Relaxed structures from a DFT study of interstitial H in amorphous In-Ga oxide (In:Ga = 3:1)

They can include metastable forms and reference structures, such as a clean host or a free molecule. Learned potentials proposed many of the starting structures, and made any amorphous part.

A periodic cell (Ga18In54O108), relaxed in r2SCAN:
180
Lattice="13.2832 0 0 0 13.2832 0 0 0 13.2832" pbc="T T T"
In 10.906 2.131 0.035
In 0.705 2.58 0.08
O 4.111 4.806 0.25
O 12.791 5.368 0.224
O 10.296 11.605 0.248
O 5.06 2.302 0.303
O 12.914 11.177 0.302
O 7.831 12.355 0.287
O 5.824 7.487 0.467
In 12.075 7.341 0.749
O 5.082 12.669 0.936
In 9.298 5.513 1.18
Ga 11.366 10.272 1.331
Ga 9.34 12.84 1.286
O 3.087 8.773 1.44
O 2.144 12.953 1.413
In 3.613 1.205 1.476
O 12.343 2.891 1.531
O 10.516 0.894 1.642
In 6.553 3.421 1.596
Ga 8.342 8.932 1.603
O 7.396 1.514 1.707
O 6.774 9.806 1.847
In 2.927 11.003 1.845
O 2.019 2.93 1.954
In 0.155 12.542 2.04
In 3.267 4.687 2.218
O 8.62 7.232 2.199
In 5.108 8.495 2.192
O 11.129 6.039 2.338
O 12.183 8.75 2.328
In 12.858 4.788 2.393
O 1.415 5.752 2.376
O 9.749 9.749 2.447
In 6.409 11.767 2.364
O 8.037 4.572 2.599
O 1.189 10.846 2.828
O 11.741 11.52 2.779
O 4.938 3.59 2.881
O 3.982 6.536 2.941
O 4.613 10.689 2.936
In 2.108 7.66 2.954
O 8.609 12.4 2.957
In 11.627 1.889 3.342
O 3.356 1.098 3.505
In 10.624 7.884 3.613
O 0.014 0.665 3.652
In 7.921 1.033 3.735
In 7.506 6.205 3.792
O 6.148 13.104 3.938
O 6.2 7.866 3.954
In 13.146 9.925 4.034
In 10.064 11.27 4.048
O 9.758 2.104 4.141
In 1.649 2.325 4.06
O 12.959 3.503 4.17
O 3.626 8.657 4.29
O 0.693 8.012 4.355
Ga 4.495 0.209 4.593
Ga 4.52 7.01 4.706
Ga 4.396 10.273 4.795
O 7.089 2.544 4.92
O 8.803 7.77 4.87
O 11.265 9.587 4.881
In 5.128 3.475 4.971
O 5.616 5.559 5.068
O 3.002 3.737 5.211
O 11.446 6.754 5.208
O 6.222 10.347 5.187
Ga 7.334 8.845 5.303
O 3.717 11.975 5.269
In 8.98 3.464 5.481
O 8.231 5.347 5.541
O 8.723 10.384 5.527
O 0.478 11.198 5.633
O 10.989 12.309 5.749
In 13.1 13.208 5.794
O 4.656 1.52 5.923
O 8.244 0.22 5.988
O 1.468 1.404 5.98
O 11.841 1.651 6.129
In 0.031 7.045 6.064
O 3.291 6.778 6.191
In 12.479 3.615 6.346
In 7.329 11.679 6.399
In 9.777 6.602 6.481
O 10.563 4.5 6.62
O 0.652 5.094 6.704
O 4.101 9.758 6.689
In 10.465 10.13 6.733
O 6.5 7.894 6.786
In 10.135 0.638 6.898
Ga 3.049 1.73 6.882
In 6.788 1.603 6.966
In 2.791 4.915 7.04
In 6.531 5.741 7.004
O 6.045 3.665 7.069
Ga 2.961 8.351 7.1
O 1.175 8.633 7.067
Ga 0.625 10.441 7.287
In 3.878 11.855 7.339
O 8.924 2.426 7.384
O 5.88 12.803 7.364
O 10.145 8.294 7.724
O 13.171 12.631 7.922
O 3.219 0.378 8.14
O 3.153 3.115 8.085
O 8.404 5.847 8.079
O 12.5 6.834 8.061
O 12.266 10.008 8.11
In 5.628 9.262 8.153
O 7.386 10.311 8.159
O 9.842 11.487 8.213
O 2.066 11.057 8.254
O 4.745 5.534 8.404
O 12.273 3.773 8.633
In 9.806 4.049 8.582
Ga 11.679 8.288 8.765
Ga 13.28 5.401 8.913
O 3.771 8.324 8.852
O 10.84 0.626 9.018
O 6.309 1.713 9.027
In 5.46 3.603 9.139
O 1.9 5.296 9.148
In 1.478 13.142 9.125
O 4.776 11.077 9.177
In 11.643 11.9 9.159
Ga 8.503 10.992 9.423
In 5.813 13.039 9.535
O 0.816 1.698 9.931
Ga 8.143 6.146 9.898
O 7.876 12.672 9.857
In 12.028 2.137 10.032
In 2.137 3.316 9.984
In 3.843 6.513 10.01
In 2.993 10.261 10.01
O 7.201 4.524 10.104
O 9.87 2.816 10.296
O 9.845 5.435 10.295
In 9.145 0.854 10.472
O 11.597 8.506 10.533
O 8.033 7.791 10.646
O 4.105 3.507 10.747
O 12.909 5.691 10.702
O 2.362 12.27 10.742
O 1.461 9.321 10.935
O 9.396 10.514 10.943
O 12.45 11.62 11.004
O 5.601 6.589 11.207
O 5.265 13.208 11.504
O 4.359 9.374 11.562
In 8.2 3.696 11.695
In 9.842 8.361 11.653
O 6.697 10.574 11.743
In 11.291 5.01 11.828
O 2.867 6.788 11.781
In 12.927 9.63 11.829
O 10.75 0.562 11.872
O 12.281 3.014 11.945
In 6.38 8.49 11.909
O 7.909 1.69 11.97
O 1.821 3.92 12.101
In 1.062 5.942 12.19
In 4.856 11.377 12.345
Ga 3.707 3.227 12.526
Ga 8.395 10.932 12.474
In 2.608 8.709 12.65
Ga 11.818 12.445 12.569
In 1.782 12.836 12.591
O 2.606 1.594 12.83
Ga 5.511 5.85 12.908
O 10.282 6.612 12.882
O 2.887 10.973 13.047
In 6.462 0.725 13.099
O 9.794 3.907 13.11
O 0.597 7.933 13.06
O 8.422 9.117 13.068
O 11.283 9.11 13.099
O 7.025 4.734 13.213
O 13.192 0.469 13.269

A periodic cell (Ga18HIn54O108, charge +1), relaxed in r2SCAN:
181
Lattice="13.2832 0 0 0 13.2832 0 0 0 13.2832" pbc="T T T"
O 7.963 12.444 0.031
O 13.168 0.373 0.05
In 10.891 2.014 0.148
In 0.712 2.606 0.118
O 5.114 2.294 0.226
O 10.273 11.416 0.243
O 4.002 4.79 0.267
O 13.028 5.166 0.29
O 12.895 11.056 0.306
O 5.721 7.5 0.428
In 12.267 7.214 0.864
O 5.2 12.665 0.942
Ga 9.343 12.742 1.22
Ga 11.382 10.149 1.328
In 3.797 1.055 1.398
In 9.549 5.384 1.37
O 2.166 12.94 1.42
O 3.054 8.791 1.464
Ga 8.373 8.857 1.5
O 12.269 2.815 1.593
In 6.598 3.414 1.601
O 10.543 0.724 1.735
O 7.466 1.525 1.656
O 6.813 9.789 1.691
In 2.902 10.983 1.845
O 1.732 3.153 2.035
In 0.138 12.535 2.041
O 8.69 7.163 2.125
In 5.117 8.502 2.143
In 3.233 4.713 2.324
O 12.22 8.699 2.372
O 9.742 9.667 2.424
In 6.407 11.678 2.448
In 13.05 4.636 2.47
O 1.428 5.875 2.471
O 11.312 5.96 2.45
O 8.119 4.518 2.661
O 4.953 3.598 2.819
O 11.748 11.442 2.772
O 4.007 6.607 2.947
O 4.599 10.592 2.913
O 1.2 10.89 2.885
O 8.537 12.329 2.884
In 2.122 7.736 3.046
O 3.361 1.152 3.402
In 11.607 1.836 3.4
O 0.007 0.619 3.699
In 7.922 1.02 3.693
In 10.657 7.858 3.651
In 7.564 6.21 3.77
O 6.236 7.905 3.873
O 6.097 13.155 3.889
In 1.615 2.276 4.024
In 10.039 11.238 3.992
In 13.117 9.999 4.061
O 9.736 2.095 4.156
O 12.913 3.427 4.266
O 0.685 8.117 4.419
Ga 4.437 0.234 4.547
O 3.569 8.643 4.495
Ga 4.614 7.045 4.688
O 8.807 7.749 4.839
Ga 4.411 10.277 4.808
O 7.075 2.547 4.901
In 5.131 3.509 4.901
O 2.98 3.884 4.881
O 5.721 5.573 4.939
O 11.26 9.574 4.907
O 6.271 10.411 4.973
Ga 7.365 8.885 5.229
O 3.702 11.983 5.241
O 11.384 6.726 5.293
In 8.988 3.447 5.497
O 8.739 10.391 5.504
O 8.282 5.345 5.579
O 0.438 11.223 5.72
O 10.973 12.324 5.686
O 8.228 0.222 5.901
O 4.587 1.571 5.858
In 13.072 13.241 5.854
O 1.492 1.43 5.976
In 13.242 7.158 6.077
O 11.775 1.662 6.237
O 3.575 6.702 6.329
In 7.287 11.699 6.293
In 12.425 3.662 6.418
O 0.602 5.219 6.494
In 9.742 6.629 6.578
In 2.608 4.886 6.724
O 6.51 7.976 6.676
O 4.22 9.808 6.724
In 10.49 10.247 6.729
In 10.07 0.597 6.924
In 6.694 1.586 6.872
Ga 3.049 1.705 6.918
O 10.489 4.462 6.877
In 6.548 5.818 6.904
O 5.92 3.758 7.008
Ga 3.08 8.352 7.042
O 1.277 8.612 7.093
Ga 0.661 10.372 7.311
In 3.879 11.855 7.338
O 5.844 12.803 7.283
O 8.762 2.368 7.401
O 10.114 8.403 7.74
O 3.138 3.244 7.94
O 13.112 12.831 8.005
O 12.52 6.909 8.113
O 7.44 10.463 8.076
O 9.899 11.75 8.144
O 3.241 0.395 8.175
O 8.319 5.984 8.203
In 5.736 9.258 8.245
O 12.273 10.066 8.154
O 2.044 11.106 8.271
O 12.955 3.765 8.559
In 9.197 4.066 8.613
O 5.473 5.806 8.795
O 3.786 8.355 8.843
Ga 11.636 8.361 8.789
O 6.14 1.683 8.884
Ga 0.133 5.551 8.958
In 5.449 3.587 9.086
O 2.062 5.464 9.062
O 10.786 0.862 9.186
O 4.787 11.107 9.197
In 11.651 12.029 9.22
In 1.497 13.157 9.168
Ga 8.53 11.194 9.335
H 7.856 8.543 9.427
In 5.8 13.04 9.505
O 7.001 8.204 9.742
O 7.896 12.834 9.849
In 12.158 2.348 9.908
In 2.104 3.394 9.861
O 7.371 4.215 9.913
Ga 7.196 6.187 9.884
O 0.9 1.691 10.021
In 3.859 6.556 9.956
In 2.994 10.257 10.01
O 10.265 3.568 10.345
In 9.185 0.971 10.596
O 11.533 8.396 10.568
O 4.087 3.575 10.675
O 12.975 5.627 10.751
O 9.355 10.454 10.773
O 2.392 12.273 10.77
O 1.441 9.34 10.964
O 12.41 11.579 11.033
O 8.631 6.3 11.116
O 5.734 6.516 11.253
O 5.325 13.257 11.499
O 4.346 9.392 11.558
In 8.278 4.095 11.794
O 2.986 6.806 11.786
In 9.887 7.927 11.769
In 12.871 9.543 11.841
O 6.705 10.583 11.789
O 7.973 1.99 11.876
In 6.302 8.544 11.934
O 12.325 2.802 12.003
O 1.837 3.869 11.998
In 11.492 4.768 11.963
O 10.594 0.439 12.067
In 1.206 5.893 12.225
Ga 8.479 10.871 12.36
In 4.891 11.434 12.354
Ga 3.703 3.217 12.482
Ga 11.799 12.358 12.617
In 1.773 12.839 12.605
In 2.613 8.731 12.659
O 2.614 1.617 12.939
O 8.418 8.955 12.908
In 6.604 0.797 13.005
Ga 5.424 5.829 12.978
O 10.598 6.362 13.006
O 0.654 7.847 13.046
O 11.291 8.915 13.146
O 2.933 10.993 13.052
O 9.844 3.826 13.23
O 6.918 4.736 13.275

A periodic cell (Ga18HIn54O108, charge +1), relaxed in HSE06:
181
Lattice="13.2832 0 0 0 13.2832 0 0 0 13.2832" pbc="T T T"
O 7.978 12.451 0.021
O 13.171 0.359 0.054
In 10.898 2.027 0.138
In 0.715 2.609 0.111
O 5.101 2.273 0.231
O 4.005 4.778 0.26
O 13.037 5.172 0.286
O 12.892 11.052 0.299
O 10.276 11.418 0.252
O 5.705 7.492 0.44
In 12.267 7.218 0.857
O 5.217 12.666 0.94
Ga 9.352 12.742 1.219
Ga 11.383 10.149 1.329
In 3.799 1.022 1.385
In 9.572 5.394 1.375
O 2.166 12.921 1.428
O 3.051 8.78 1.464
Ga 8.38 8.857 1.522
O 12.279 2.818 1.574
In 6.593 3.42 1.601
O 10.515 0.761 1.724
O 7.448 1.541 1.664
O 6.819 9.777 1.743
In 2.887 10.96 1.851
O 1.729 3.158 2.037
In 0.135 12.531 2.044
O 8.73 7.17 2.152
In 5.114 8.498 2.159
In 3.239 4.708 2.311
O 11.334 5.952 2.438
O 12.205 8.692 2.37
O 9.746 9.679 2.434
In 6.405 11.676 2.447
In 13.062 4.634 2.462
O 1.441 5.86 2.487
O 8.11 4.549 2.631
O 4.971 3.64 2.829
O 11.743 11.449 2.765
O 4.593 10.6 2.907
O 1.184 10.889 2.877
O 8.546 12.342 2.884
O 4.005 6.597 2.956
In 2.134 7.717 3.052
O 3.381 1.153 3.383
In 11.599 1.849 3.372
O 13.265 0.625 3.683
In 7.922 1.026 3.687
In 10.656 7.875 3.653
In 7.574 6.211 3.775
O 6.242 7.884 3.876
O 6.108 13.149 3.88
In 1.618 2.266 4.004
In 10.044 11.245 3.995
In 13.12 9.997 4.061
O 9.741 2.091 4.177
O 12.896 3.42 4.249
O 0.696 8.124 4.409
Ga 4.448 0.235 4.538
O 3.6 8.642 4.471
Ga 4.617 7.035 4.693
O 8.807 7.752 4.849
Ga 4.422 10.277 4.809
O 7.078 2.54 4.905
In 5.139 3.513 4.905
O 2.991 3.854 4.891
O 11.262 9.597 4.898
O 5.721 5.571 4.967
O 6.278 10.4 4.99
Ga 7.362 8.876 5.241
O 3.729 11.984 5.246
O 11.388 6.763 5.294
In 8.977 3.445 5.504
O 8.746 10.401 5.511
O 8.284 5.343 5.571
O 0.422 11.236 5.713
O 10.963 12.339 5.694
O 4.598 1.57 5.847
In 13.068 13.252 5.848
O 8.22 0.224 5.931
O 1.506 1.406 5.93
In 13.252 7.163 6.068
O 11.79 1.667 6.275
O 3.546 6.702 6.319
In 7.291 11.695 6.3
In 12.409 3.677 6.401
O 0.597 5.219 6.445
In 9.743 6.63 6.563
In 2.591 4.88 6.697
O 6.504 7.968 6.685
O 4.215 9.805 6.725
In 10.496 10.246 6.725
In 10.072 0.619 6.906
In 6.694 1.583 6.873
Ga 3.046 1.712 6.887
O 10.479 4.474 6.855
In 6.556 5.81 6.916
O 5.932 3.752 7.024
Ga 3.078 8.352 7.05
O 1.282 8.631 7.063
Ga 0.67 10.388 7.302
In 3.885 11.856 7.34
O 5.851 12.793 7.292
O 8.772 2.385 7.4
O 10.148 8.393 7.714
O 3.105 3.248 7.908
O 13.138 12.831 8.002
O 3.226 0.395 8.137
O 12.569 6.931 8.116
O 12.284 10.071 8.142
O 7.428 10.465 8.081
O 8.32 5.979 8.2
In 5.729 9.26 8.239
O 9.921 11.722 8.166
O 2.054 11.108 8.272
O 12.902 3.798 8.534
In 9.212 4.078 8.61
O 5.478 5.793 8.812
O 3.789 8.35 8.839
Ga 11.652 8.366 8.782
O 6.138 1.67 8.877
Ga 0.129 5.551 8.97
In 5.484 3.578 9.102
O 2.055 5.449 9.073
O 10.789 0.872 9.206
O 4.778 11.112 9.2
In 11.678 12.044 9.198
In 1.51 13.186 9.161
Ga 8.544 11.171 9.332
H 7.817 8.575 9.501
In 5.825 13.028 9.504
O 6.96 8.212 9.76
In 12.153 2.38 9.892
In 2.132 3.397 9.852
O 7.389 4.22 9.921
Ga 7.197 6.191 9.893
In 3.858 6.564 9.948
O 7.912 12.807 9.86
O 0.895 1.732 9.961
In 2.981 10.279 10.02
O 10.285 3.62 10.336
In 9.196 0.925 10.62
O 11.515 8.403 10.559
O 4.098 3.522 10.667
O 12.974 5.623 10.758
O 9.279 10.387 10.787
O 2.345 12.288 10.777
O 1.435 9.378 10.99
O 12.347 11.559 11.028
O 8.618 6.319 11.125
O 5.717 6.514 11.263
O 5.356 13.236 11.495
O 4.317 9.398 11.558
In 8.286 4.089 11.795
O 2.961 6.811 11.759
In 9.88 7.935 11.777
In 12.854 9.542 11.834
O 7.986 1.981 11.863
In 6.257 8.531 11.946
O 6.669 10.55 11.877
O 12.328 2.805 11.994
O 1.847 3.862 11.995
In 11.498 4.773 11.967
O 10.598 0.442 12.089
In 1.203 5.884 12.216
Ga 8.452 10.848 12.38
In 4.88 11.442 12.37
Ga 3.703 3.2 12.482
Ga 11.795 12.349 12.62
In 1.765 12.828 12.624
In 2.599 8.725 12.656
O 8.421 8.945 12.939
In 6.614 0.801 13.006
O 2.6 1.608 12.952
Ga 5.427 5.82 12.982
O 10.603 6.364 13.002
O 0.652 7.835 13.038
O 11.297 8.912 13.145
O 2.942 11.003 13.065
O 9.848 3.836 13.227
O 6.901 4.704 13.255

A periodic cell (Ga18HIn54O108, charge +1), relaxed in r2SCAN:
181
Lattice="13.2832 0 0 0 13.2832 0 0 0 13.2832" pbc="T T T"
O 6.926 4.733 0.01
O 13.186 0.369 0.075
In 0.715 2.617 0.131
In 10.89 2.031 0.156
O 5.111 2.3 0.242
O 3.998 4.795 0.276
O 13.046 5.162 0.293
O 12.912 11.044 0.33
O 10.295 11.426 0.268
O 5.753 7.53 0.35
In 12.293 7.201 0.879
O 5.23 12.653 0.957
Ga 9.34 12.766 1.201
Ga 11.397 10.142 1.328
In 3.811 1.045 1.409
In 9.548 5.369 1.368
Ga 8.382 8.862 1.439
O 2.185 12.933 1.421
O 3.062 8.786 1.451
O 12.26 2.828 1.607
In 6.599 3.411 1.61
O 6.83 9.801 1.646
O 10.55 0.728 1.737
O 7.473 1.524 1.66
In 2.915 10.973 1.835
O 8.635 7.15 2.048
O 1.711 3.167 2.056
In 5.145 8.488 2.088
In 0.161 12.534 2.056
In 3.23 4.718 2.327
O 12.239 8.696 2.378
O 9.75 9.635 2.413
In 13.059 4.632 2.485
O 1.426 5.884 2.5
O 11.306 5.964 2.469
In 6.398 11.646 2.489
O 8.133 4.499 2.668
O 4.947 3.598 2.825
O 11.764 11.428 2.779
O 4.02 6.621 2.922
O 4.601 10.55 2.907
O 1.225 10.893 2.903
O 8.525 12.32 2.854
In 2.135 7.75 3.044
O 3.356 1.143 3.411
In 11.607 1.824 3.396
In 10.675 7.861 3.645
O 0.009 0.618 3.714
In 7.912 1.001 3.693
In 7.545 6.206 3.729
O 6.238 7.912 3.854
In 10.023 11.226 3.944
O 6.085 13.147 3.899
In 1.618 2.271 4.043
In 13.125 10.002 4.058
O 9.741 2.051 4.173
O 12.906 3.418 4.29
O 0.692 8.121 4.418
O 3.555 8.637 4.521
Ga 4.425 0.22 4.564
Ga 4.609 7.05 4.675
O 8.826 7.715 4.803
Ga 4.435 10.252 4.812
O 7.056 2.521 4.893
In 5.12 3.509 4.907
O 2.966 3.893 4.886
O 5.713 5.58 4.919
O 11.268 9.566 4.912
O 6.307 10.412 4.909
Ga 7.392 8.878 5.207
O 3.706 11.951 5.24
O 11.413 6.766 5.319
In 8.959 3.402 5.489
O 8.26 5.303 5.527
O 8.764 10.381 5.496
O 10.96 12.348 5.631
O 0.403 11.217 5.733
O 8.221 0.214 5.896
O 4.564 1.568 5.861
In 13.063 13.24 5.883
O 1.48 1.422 6
In 0.002 7.17 6.087
O 11.779 1.637 6.311
O 3.572 6.704 6.327
In 7.276 11.691 6.274
In 12.436 3.637 6.432
In 9.744 6.508 6.488
O 0.596 5.229 6.556
In 2.618 4.889 6.74
O 6.582 7.972 6.665
O 4.304 9.778 6.736
In 10.564 10.402 6.672
O 10.484 4.421 6.837
In 10.046 0.594 6.947
In 6.671 1.573 6.879
Ga 3.045 1.683 6.945
In 6.557 5.82 6.883
O 5.925 3.765 6.985
Ga 3.113 8.364 7.059
O 1.291 8.615 7.111
Ga 0.65 10.378 7.327
In 3.898 11.81 7.341
O 5.832 12.798 7.26
O 8.74 2.363 7.41
O 10.028 8.42 7.776
O 3.124 3.235 7.941
O 7.486 10.451 8.028
O 13.056 12.707 8.04
O 12.452 6.904 8.105
O 12.221 10.012 8.104
O 9.893 11.808 8.102
O 3.218 0.35 8.178
O 8.385 6.011 8.15
H 9.183 8.467 8.259
In 5.837 9.182 8.337
O 2.053 11.079 8.27
O 12.924 3.763 8.569
In 9.197 4.066 8.615
O 5.456 5.818 8.737
Ga 11.682 8.367 8.827
O 6.011 1.71 8.851
Ga 0.125 5.542 8.939
O 3.781 8.359 8.86
In 5.452 3.641 9.082
O 2.049 5.454 9.071
O 10.758 0.859 9.234
O 4.807 11.109 9.208
In 1.456 13.117 9.164
Ga 8.467 11.281 9.295
In 11.551 12.04 9.337
In 5.704 13.083 9.505
O 7.821 12.948 9.679
O 6.995 8.191 9.798
In 12.137 2.34 9.922
In 2.105 3.374 9.863
O 7.386 4.268 9.867
Ga 7.21 6.293 9.865
O 0.881 1.676 9.989
In 3.876 6.553 9.958
In 3.015 10.253 10.016
O 10.297 3.617 10.338
O 11.451 8.496 10.573
In 9.149 0.89 10.653
O 4.083 3.558 10.677
O 12.952 5.681 10.735
O 9.5 10.887 10.735
O 2.395 12.275 10.762
O 1.439 9.345 10.959
O 8.651 6.267 11.126
O 12.48 11.602 11.067
O 5.694 6.399 11.233
O 5.309 13.265 11.52
O 4.364 9.407 11.564
O 6.762 10.616 11.722
In 8.257 4.114 11.772
O 2.974 6.816 11.777
In 9.889 7.859 11.806
In 6.327 8.541 11.798
O 7.949 2.009 11.857
In 11.493 4.761 11.945
In 12.888 9.554 11.876
O 12.336 2.803 12.013
O 1.827 3.869 11.99
O 10.621 0.45 12.083
In 1.201 5.897 12.203
Ga 8.524 10.926 12.314
In 4.941 11.418 12.363
Ga 3.702 3.227 12.486
In 2.627 8.731 12.65
Ga 11.822 12.365 12.647
In 1.799 12.846 12.602
O 8.476 9.02 12.844
In 6.595 0.814 13.011
O 2.615 1.63 12.958
Ga 5.431 5.827 12.974
O 10.631 6.34 13.029
O 0.66 7.852 13.046
O 2.958 11 13.046
O 9.834 3.826 13.215
O 11.305 8.897 13.157
O 8.017 12.517 13.232

A periodic cell (Ga18HIn54O108, charge +1), relaxed in HSE06:
181
Lattice="13.2832 0 0 0 13.2832 0 0 0 13.2832" pbc="T T T"
O 13.175 0.358 0.076
In 10.891 2.045 0.141
In 0.715 2.616 0.121
O 5.096 2.277 0.244
O 3.993 4.781 0.271
O 13.044 5.176 0.292
O 12.914 11.043 0.317
O 10.31 11.44 0.291
O 5.719 7.525 0.358
In 12.283 7.213 0.868
O 5.226 12.655 0.948
Ga 9.349 12.766 1.206
Ga 11.399 10.148 1.331
In 3.804 1.014 1.39
In 9.564 5.384 1.372
O 2.176 12.916 1.427
O 3.055 8.778 1.455
Ga 8.386 8.858 1.469
O 12.268 2.835 1.583
In 6.593 3.412 1.607
O 10.512 0.776 1.728
O 7.45 1.532 1.666
O 6.835 9.785 1.71
In 2.9 10.954 1.847
O 1.712 3.168 2.053
O 8.656 7.15 2.075
In 5.141 8.487 2.105
In 0.153 12.53 2.058
In 3.237 4.711 2.319
O 12.226 8.692 2.376
O 9.756 9.639 2.429
In 13.066 4.635 2.473
O 1.441 5.866 2.518
O 11.32 5.965 2.46
In 6.396 11.653 2.466
O 8.124 4.522 2.638
O 4.968 3.641 2.834
O 11.76 11.435 2.779
O 4.018 6.613 2.932
O 4.599 10.56 2.905
O 1.21 10.898 2.899
O 8.539 12.329 2.862
In 2.147 7.73 3.051
O 3.376 1.142 3.389
In 11.598 1.842 3.365
O 13.267 0.627 3.694
In 7.915 1.003 3.686
In 7.55 6.202 3.734
In 10.68 7.876 3.653
O 6.241 7.891 3.859
In 10.027 11.224 3.949
O 6.098 13.138 3.883
In 1.623 2.264 4.017
In 13.129 10 4.057
O 9.747 2.045 4.194
O 12.889 3.416 4.266
O 0.7 8.126 4.406
Ga 4.439 0.22 4.549
O 3.582 8.637 4.509
Ga 4.613 7.04 4.68
O 8.827 7.715 4.811
Ga 4.452 10.253 4.816
O 7.062 2.511 4.896
In 5.133 3.51 4.911
O 2.982 3.862 4.891
O 5.715 5.577 4.947
O 11.274 9.588 4.908
O 6.318 10.399 4.938
Ga 7.39 8.865 5.221
O 3.741 11.954 5.249
O 11.413 6.806 5.333
In 8.949 3.4 5.494
O 8.26 5.298 5.517
O 8.779 10.387 5.513
O 10.957 12.356 5.65
O 0.393 11.233 5.724
O 4.581 1.564 5.847
O 8.219 0.213 5.924
O 1.498 1.403 5.947
In 13.07 13.256 5.866
In 0.016 7.173 6.077
O 11.798 1.642 6.333
O 3.55 6.7 6.318
In 7.289 11.684 6.286
In 12.42 3.654 6.407
O 0.596 5.227 6.49
In 9.739 6.504 6.472
In 2.602 4.881 6.71
O 6.581 7.962 6.679
O 4.305 9.78 6.743
In 10.582 10.412 6.674
O 10.474 4.431 6.813
In 10.054 0.616 6.92
In 6.675 1.57 6.878
Ga 3.047 1.692 6.907
In 6.561 5.811 6.897
O 5.943 3.754 6.998
Ga 3.118 8.363 7.057
O 1.304 8.634 7.075
Ga 0.671 10.393 7.31
In 3.916 11.816 7.348
O 5.851 12.792 7.275
O 8.755 2.376 7.409
O 10.059 8.409 7.772
O 3.099 3.239 7.909
O 7.481 10.463 8.045
O 13.109 12.733 8.027
O 3.216 0.359 8.137
O 8.388 6.007 8.141
O 12.514 6.93 8.111
O 12.243 10.019 8.087
O 9.929 11.786 8.141
H 9.222 8.453 8.259
In 5.834 9.189 8.332
O 2.068 11.086 8.267
O 12.874 3.801 8.534
In 9.205 4.079 8.61
O 5.456 5.795 8.752
Ga 11.708 8.378 8.824
O 6.043 1.695 8.852
O 3.778 8.354 8.854
Ga 0.122 5.543 8.957
In 5.486 3.624 9.096
O 2.04 5.438 9.075
O 10.778 0.88 9.247
O 4.798 11.119 9.217
In 1.493 13.156 9.159
Ga 8.504 11.247 9.31
In 11.613 12.094 9.295
In 5.759 13.066 9.506
O 7.862 12.908 9.737
O 6.932 8.188 9.813
O 0.883 1.721 9.932
In 12.144 2.385 9.902
In 2.137 3.381 9.854
O 7.401 4.276 9.874
Ga 7.199 6.298 9.878
In 3.872 6.562 9.948
In 2.996 10.261 10.013
O 10.303 3.645 10.326
O 11.456 8.47 10.569
In 9.168 0.9 10.656
O 4.095 3.508 10.67
O 12.952 5.66 10.746
O 9.412 10.731 10.777
O 2.351 12.284 10.775
O 1.423 9.381 10.98
O 8.634 6.29 11.132
O 12.407 11.588 11.06
O 5.667 6.395 11.242
O 5.342 13.248 11.511
O 4.311 9.41 11.556
O 2.942 6.821 11.748
In 8.258 4.122 11.777
In 9.875 7.888 11.807
In 6.257 8.526 11.803
O 6.689 10.572 11.831
O 7.96 2.01 11.852
In 12.867 9.558 11.868
O 12.334 2.811 12.002
O 1.835 3.863 11.989
In 11.491 4.771 11.955
O 10.604 0.454 12.101
In 1.195 5.887 12.2
Ga 8.458 10.893 12.341
In 4.897 11.434 12.366
Ga 3.699 3.207 12.485
In 2.601 8.726 12.649
Ga 11.803 12.36 12.649
In 1.77 12.825 12.622
O 8.471 9.007 12.888
In 6.604 0.813 13.009
O 2.596 1.616 12.964
Ga 5.422 5.818 12.98
O 10.624 6.354 13.02
O 0.652 7.841 13.039
O 2.95 11.004 13.064
O 9.837 3.842 13.21
O 11.307 8.905 13.155
O 6.902 4.708 13.277
O 8.008 12.498 13.258
